Relaxed structures from a DFT study of C on O's site in HfZrO4 (Pc); polar orthorhombic phase, Hf and Zr in alternate (001) planes, on the O site with 2 Hf and 2 Zr at a mean 2.19 Å

They can include metastable forms, forms that only their symmetry keeps from distorting, and reference structures, such as a clean host or a free molecule. Many lattices were held, and may come from another functional. Learned potentials proposed many of the starting structures, and made any amorphous part.

A supercell with the defect (1 C, 24 Hf, 95 O and 24 Zr atoms, charge +1, net moment 1 μB), relaxed in HSE06:
144
Lattice="-5.2731 -10.1022 5.0861 -5.25 5.0511 -10.1482 5.2808 -5.0511 -10.1641" pbc="T T T"
Zr -0.127 -1.157 -17.76
O -1.37 -4.857 -16.592
O -1.38 0.182 -16.484
O -0.687 -2.192 -15.961
Hf -2.428 -6.234 -15.28
Hf 0.217 -3.869 -15.254
Hf -2.413 -1.196 -15.229
O -3.816 -5.288 -13.993
O -1.198 -4.856 -14.012
O -1.151 0.174 -13.957
O -3.737 -0.195 -13.935
O -4.496 -2.975 -13.506
O -4.561 -7.945 -13.406
O -1.943 -7.2 -13.443
O 0.719 -2.87 -13.441
O -1.907 -2.195 -13.431
Zr -2.772 -8.895 -12.688
Zr -5.397 -6.244 -12.684
Zr -0.181 -6.182 -12.69
Zr -2.759 -3.913 -12.724
Zr 2.482 -3.869 -12.693
Zr -0.131 -1.193 -12.683
Zr -2.732 1.191 -12.681
O -4.02 -10.278 -11.403
O -1.386 -9.917 -11.414
O -4.019 -5.218 -11.412
O 1.225 -5.233 -11.41
O -1.404 -4.856 -11.39
O 3.865 -4.863 -11.41
O -3.99 -0.135 -11.362
O -1.384 0.183 -11.397
O -3.426 -2.764 -10.995
O -3.341 -7.895 -10.867
O -5.975 -7.244 -10.864
O -0.718 -7.246 -10.889
O 1.907 -2.857 -10.875
O -0.724 -2.21 -10.86
O -3.293 2.235 -10.873
O -5.994 -2.142 -10.805
Hf -2.437 -11.272 -10.146
Hf -5.065 -8.923 -10.137
Hf 0.173 -8.925 -10.141
Hf -2.436 -6.236 -10.125
Hf 2.824 -6.216 -10.148
Hf -5.064 -3.88 -10.132
Hf 0.196 -3.879 -10.122
Hf -2.423 -1.176 -10.138
Hf -4.966 1.275 -10.113
O -6.465 0.175 -9.137
O -3.81 -10.278 -8.881
O -1.194 -9.923 -8.889
O -3.812 -5.2 -8.895
O 1.451 -5.234 -8.877
O -6.456 -4.857 -8.882
O 4.073 -4.871 -8.891
O -3.799 -0.161 -8.866
O -1.174 0.174 -8.875
O -1.181 -4.871 -8.82
O 3.363 -7.232 -8.361
O -1.927 -12.28 -8.346
O -4.54 -7.914 -8.345
O 0.695 -7.918 -8.348
O -7.174 -7.223 -8.349
O -1.922 -7.23 -8.341
O -4.536 -2.858 -8.346
O 0.717 -2.877 -8.337
O -7.22 -2.152 -8.34
O -1.926 -2.194 -8.341
O -4.525 2.19 -8.336
Zr -5.408 -1.158 -7.671
Zr -0.163 -11.306 -7.618
Zr -2.777 -8.921 -7.599
Zr 2.471 -8.898 -7.649
Zr -0.148 -6.25 -7.555
Zr -5.403 -6.239 -7.606
Zr -8.063 -3.877 -7.603
Zr 2.483 -3.87 -7.595
Zr -0.145 -1.204 -7.595
Zr -2.743 1.182 -7.588
Zr -2.766 -3.876 -7.547
O 1.242 -10.305 -6.366
O -4.047 -5.221 -6.351
O -4.038 -10.276 -6.325
O -1.407 -9.94 -6.341
O -9.308 -5.225 -6.325
O 1.231 -5.24 -6.307
O -6.674 -4.863 -6.337
O -4.035 -0.188 -6.343
O -1.393 0.173 -6.326
O -1.404 -4.879 -6.169
O -5.994 -2.19 -5.861
O -0.721 -12.306 -5.796
O -3.342 -7.901 -5.772
O 1.92 -7.916 -5.842
O -0.724 -7.284 -5.793
O -5.966 -7.235 -5.79
O -8.621 -2.864 -5.789
O -3.357 -2.861 -5.756
O 1.909 -2.867 -5.768
O -0.723 -2.21 -5.765
O -3.334 2.192 -5.793
Hf 0.178 -13.979 -5.068
Hf -2.453 -11.291 -5.065
Hf 0.186 -8.98 -5.119
Hf -5.078 -8.922 -5.057
Hf -7.698 -6.193 -5.054
Hf -5.126 -3.878 -5.126
Hf -2.457 -1.169 -5.063
Hf -2.445 -6.276 -4.97
Hf 0.213 -3.877 -5.008
O -3.831 -10.292 -3.81
O -1.193 -9.944 -3.822
O -9.098 -5.233 -3.797
O -3.911 -5.231 -3.828
O -6.485 -4.847 -3.809
O -3.851 -0.162 -3.815
O -1.203 0.208 -3.811
O -1.936 -12.284 -3.256
O -4.533 -7.914 -3.263
O -7.175 -7.229 -3.268
C -1.202 -4.79 -3.349
O -4.672 -2.807 -3.336
O -1.863 -7.267 -3.24
O 0.716 -2.863 -3.241
O -1.99 -2.074 -3.221
Zr -3.009 -3.727 -2.591
Zr -2.779 -8.946 -2.544
Zr -5.432 -6.234 -2.531
Zr -0.173 -1.173 -2.53
Zr 0.081 -6.413 -2.445
O -1.29 -4.814 -1.925
O -4.036 -10.307 -1.255
O -1.392 -9.902 -1.254
O -4.015 -5.228 -1.25
O -3.357 -7.95 -0.713
O -5.981 -7.251 -0.713
O -3.367 -2.855 -0.681
O -0.725 -2.201 -0.713
Hf -2.447 -11.275 0.008
Hf -5.098 -8.946 0.006
Hf -2.527 -6.302 0.035
O -3.844 -10.287 1.268
O -3.858 -5.235 1.265
O -4.563 -7.921 1.791
